Relaxed crystal structures

ScGa3S6 (R3), relaxed in r2SCAN:
{"group": "R3", "cell": {"a": 6.242, "c": 16.923}, "sites": [["Sc", "3a", 0, 0, 0], ["Ga", "3a", 0, 0, 0.205], ["Ga", "3a", 0, 0, 0.5017], ["Ga", "3a", 0, 0, 0.7071], ["S", "9b", -0.0009, 0.688, 0.1007], ["S", "9b", -0.0124, 0.2929, 0.5975]]}

ScIn3Se6 (R3), relaxed in r2SCAN:
{"group": "R3", "cell": {"a": 6.896, "c": 18.566}, "sites": [["Sc", "3a", 0, 0, 0], ["In", "3a", 0, 0, 0.2044], ["In", "3a", 0, 0, 0.4969], ["In", "3a", 0, 0, 0.7014], ["Se", "9b", 0.0019, 0.7013, 0.0973], ["Se", "9b", 0.0087, 0.3091, 0.5979]]}

YIn3S6 (R3), relaxed in r2SCAN:
{"group": "R3", "cell": {"a": 6.68, "c": 17.951}, "sites": [["Y", "3a", 0, 0, 0], ["In", "3a", 0, 0, 0.2058], ["In", "3a", 0, 0, 0.5021], ["In", "3a", 0, 0, 0.7076], ["S", "9b", -0.0013, 0.6926, 0.1043], ["S", "9b", -0.0132, 0.2896, 0.6018]]}

YGa3S6 (R-3), relaxed in r2SCAN:
{"group": "R-3", "cell": {"a": 6.166, "c": 19.011}, "sites": [["Y", "3a", 0, 0, 0], ["Ga", "3b", 0, 0, 0.5], ["Ga", "6c", 0, 0, 0.1758], ["S", "18f", 0.0004, 0.3388, 0.2383]]}

ScGa3S6 (R-3), relaxed in r2SCAN:
{"group": "R-3", "cell": {"a": 6.141, "c": 17.859}, "sites": [["Sc", "3a", 0, 0, 0], ["Ga", "3b", 0, 0, 0.5], ["Ga", "6c", 0, 0, 0.1785], ["S", "18f", -0.0033, 0.341, 0.2431]]}
